Relaxed structures: Fm-3m Al(111) on R-3c Al2O3(01-12)

10 cells of Al(111) on 3 of Al2O3(01-12), with [1-21] along [01-1-1]; the film is strained by +5.0% and +1.3% in the plane and −2.3% along its normal. The learned potential PET-MAD placed the film on the substrate, for up to three pairs of terminations. DFT then relaxed up to 6 Å on each side of the interface, with the rest of the substrate held and the rest of the film rigid, and the same atoms of each slab alone.

The interface (Al120O90), relaxed in r2SCAN+rVV10:
210
Lattice="0 5.1145 0 -14.2472 0 0 0 0 43.2" pbc="T T F"
O -11.106 1.017 6.939
O -6.357 1.017 6.939
O -1.608 1.017 6.939
O -10.264 3.575 6.94
O -5.515 3.575 6.94
O -0.766 3.575 6.94
Al -9.633 0.123 7.347
Al -4.884 0.123 7.347
Al -0.135 0.123 7.347
Al -11.737 2.68 7.348
Al -6.988 2.68 7.348
Al -2.239 2.68 7.348
O -13.317 1.597 7.853
O -8.568 1.597 7.853
O -3.819 1.597 7.853
O -12.803 4.154 7.854
O -8.053 4.154 7.854
O -3.304 4.154 7.854
Al -11.89 0.474 8.628
Al -7.141 0.474 8.628
Al -2.392 0.474 8.628
Al -14.229 3.032 8.629
Al -9.48 3.032 8.629
Al -4.731 3.032 8.629
O -11.137 2.291 9.078
O -6.388 2.291 9.078
O -1.639 2.291 9.078
O -10.233 4.849 9.079
O -5.484 4.849 9.079
O -0.735 4.849 9.079
O -12.609 0.562 10.354
O -7.86 0.562 10.354
O -3.111 0.562 10.354
O -13.511 3.118 10.355
O -8.762 3.118 10.355
O -4.013 3.118 10.355
Al -11.872 2.348 10.74
Al -7.122 2.348 10.74
Al -2.373 2.348 10.74
Al -9.499 4.905 10.742
Al -4.75 4.905 10.742
Al -0.001 4.905 10.742
O -10.418 1.233 11.448
O -5.669 1.233 11.448
O -0.92 1.233 11.448
O -10.953 3.791 11.448
O -6.203 3.791 11.448
O -1.454 3.791 11.448
Al -11.873 0.119 12.156
Al -7.124 0.119 12.156
Al -2.374 0.119 12.156
Al -9.498 2.676 12.156
Al -4.749 2.676 12.156
Al 0 2.676 12.156
O -12.6 1.909 12.512
O -7.851 1.909 12.512
O -3.102 1.909 12.512
O -13.52 4.466 12.512
O -8.771 4.466 12.512
O -4.022 4.466 12.512
O -11.145 0.206 13.857
O -6.396 0.206 13.857
O -1.647 0.206 13.857
O -10.225 2.763 13.857
O -5.476 2.763 13.857
O -0.727 2.763 13.857
Al -11.873 1.996 14.212
Al -7.124 1.996 14.212
Al -2.374 1.996 14.212
Al -9.498 4.553 14.212
Al -4.749 4.553 14.212
Al 0 4.553 14.212
O -13.327 0.881 14.92
O -8.578 0.881 14.92
O -3.829 0.881 14.92
O -12.793 3.438 14.92
O -8.044 3.438 14.92
O -3.295 3.438 14.92
Al -9.498 2.323 15.628
Al -4.749 2.323 15.628
Al 0 2.323 15.628
Al -11.873 4.881 15.628
Al -7.124 4.881 15.628
Al -2.374 4.881 15.628
O -11.145 1.556 15.983
O -6.396 1.556 15.983
O -1.647 1.556 15.983
O -10.225 4.114 15.983
O -5.476 4.114 15.983
O -0.727 4.114 15.983
O -13.52 2.411 17.329
O -8.771 2.411 17.329
O -4.022 2.411 17.329
O -12.6 4.968 17.329
O -7.851 4.968 17.329
O -3.102 4.968 17.329
Al -11.873 1.643 17.684
Al -7.124 1.643 17.684
Al -2.374 1.643 17.684
Al -9.498 4.201 17.684
Al -4.749 4.201 17.684
Al 0 4.201 17.684
O -10.423 0.527 18.39
O -5.662 0.53 18.389
O -0.92 0.527 18.407
O -10.96 3.087 18.389
O -6.198 3.084 18.39
O -1.454 3.084 18.407
Al -9.502 1.967 19.078
Al -4.739 1.971 19.107
Al -0.007 1.974 19.127
Al -11.883 4.528 19.107
Al -7.12 4.524 19.078
Al -2.368 4.531 19.127
O -7.848 1.206 19.43
O -8.774 3.763 19.43
O -12.61 1.199 19.476
O -3.1 1.201 19.487
O -13.522 3.758 19.487
O -4.012 3.756 19.477
O -10.242 2.055 20.765
O -5.464 2.058 20.808
O -0.724 2.05 20.842
O -11.158 4.615 20.808
O -6.38 4.613 20.765
O -1.651 4.608 20.843
Al -7.101 1.298 21.108
Al -9.52 3.855 21.108
Al -11.871 1.277 21.18
Al -2.391 1.29 21.208
Al -14.23 3.847 21.207
Al -4.751 3.834 21.18
O -8.583 0.173 21.777
O -8.038 2.731 21.777
O -13.283 0.165 21.949
O -3.856 0.159 21.937
O -12.765 2.716 21.937
O -3.338 2.722 21.949
Al -9.456 1.651 22.474
Al -7.166 4.208 22.474
Al -14.235 1.627 22.637
Al -2.387 4.184 22.637
Al -4.825 1.623 22.665
Al -11.797 4.18 22.665
O -6.511 0.833 22.882
O -10.11 3.39 22.882
O -11.002 0.812 22.965
O -1.652 0.837 22.959
O -5.62 3.37 22.965
O -0.722 3.394 22.959
Al -7.496 0.952 24.656
Al -9.125 3.509 24.656
Al -1.902 0.979 24.839
Al -0.471 3.536 24.839
Al -10.657 0.926 24.863
Al -5.964 3.483 24.863
Al -13.409 1.051 25.209
Al -3.212 3.608 25.209
Al -4.603 1.001 25.259
Al -12.018 3.558 25.259
Al -9.038 0.059 27.125
Al -7.583 2.617 27.125
Al -6.243 0.06 27.226
Al -10.377 2.617 27.226
Al -0.527 0.051 27.284
Al -1.846 2.609 27.284
Al -3.278 0.138 27.381
Al -11.875 0.155 27.357
Al -13.343 2.695 27.381
Al -4.746 2.712 27.357
Al -11.872 1.803 29.539
Al -9.022 1.803 29.539
Al -6.173 1.803 29.539
Al -3.324 1.803 29.539
Al -0.474 1.803 29.539
Al -13.297 4.36 29.539
Al -10.447 4.36 29.539
Al -7.598 4.36 29.539
Al -4.748 4.36 29.539
Al -1.899 4.36 29.539
Al -13.297 0.951 31.784
Al -10.447 0.951 31.784
Al -7.598 0.951 31.784
Al -4.748 0.951 31.784
Al -1.899 0.951 31.784
Al -11.872 3.508 31.784
Al -9.022 3.508 31.784
Al -6.173 3.508 31.784
Al -3.324 3.508 31.784
Al -0.474 3.508 31.784
Al -11.87 0.074 34.021
Al -9.021 0.074 34.021
Al -6.171 0.074 34.021
Al -3.322 0.074 34.021
Al -0.473 0.074 34.021
Al -13.295 2.631 34.021
Al -10.446 2.631 34.021
Al -7.596 2.631 34.021
Al -4.747 2.631 34.021
Al -1.897 2.631 34.021
Al -11.874 1.765 36.296
Al -9.024 1.765 36.296
Al -6.175 1.765 36.296
Al -3.326 1.765 36.296
Al -0.476 1.765 36.296
Al -13.299 4.323 36.296
Al -10.449 4.323 36.296
Al -7.6 4.323 36.296
Al -4.75 4.323 36.296
Al -1.901 4.323 36.296

The strained slab of Fm-3m Al(111) alone (Al60), relaxed in r2SCAN+rVV10:
60
Lattice="0 5.1145 0 -14.2472 0 0 0 0 25.6" pbc="T T F"
Al -13.291 0.991 7.127
Al -10.441 0.991 7.127
Al -7.592 0.991 7.127
Al -4.742 0.991 7.127
Al -1.893 0.991 7.127
Al -11.866 3.548 7.127
Al -9.017 3.548 7.127
Al -6.167 3.548 7.127
Al -3.317 3.548 7.127
Al -0.468 3.548 7.127
Al -11.867 0.125 9.434
Al -9.017 0.124 9.434
Al -6.168 0.124 9.434
Al -3.318 0.125 9.434
Al -0.469 0.125 9.434
Al -13.291 2.682 9.434
Al -10.442 2.682 9.434
Al -7.592 2.682 9.434
Al -4.743 2.682 9.434
Al -1.894 2.682 9.434
Al -11.867 1.818 11.678
Al -9.017 1.818 11.678
Al -6.168 1.818 11.678
Al -3.319 1.818 11.678
Al -0.469 1.818 11.678
Al -13.292 4.376 11.678
Al -10.442 4.376 11.678
Al -7.593 4.376 11.678
Al -4.743 4.376 11.678
Al -1.894 4.376 11.678
Al -13.292 0.966 13.922
Al -10.442 0.966 13.922
Al -7.593 0.966 13.922
Al -4.743 0.966 13.922
Al -1.894 0.966 13.922
Al -11.867 3.523 13.922
Al -9.017 3.523 13.922
Al -6.168 3.523 13.922
Al -3.319 3.523 13.922
Al -0.469 3.523 13.922
Al -11.865 0.089 16.16
Al -9.016 0.089 16.16
Al -6.166 0.089 16.16
Al -3.317 0.089 16.16
Al -0.468 0.089 16.16
Al -13.29 2.647 16.16
Al -10.441 2.647 16.16
Al -7.591 2.647 16.16
Al -4.742 2.647 16.16
Al -1.892 2.647 16.16
Al -11.869 1.781 18.435
Al -9.02 1.781 18.435
Al -6.17 1.781 18.435
Al -3.321 1.781 18.435
Al -0.471 1.781 18.435
Al -13.294 4.338 18.435
Al -10.444 4.338 18.435
Al -7.595 4.338 18.435
Al -4.745 4.338 18.435
Al -1.896 4.338 18.435
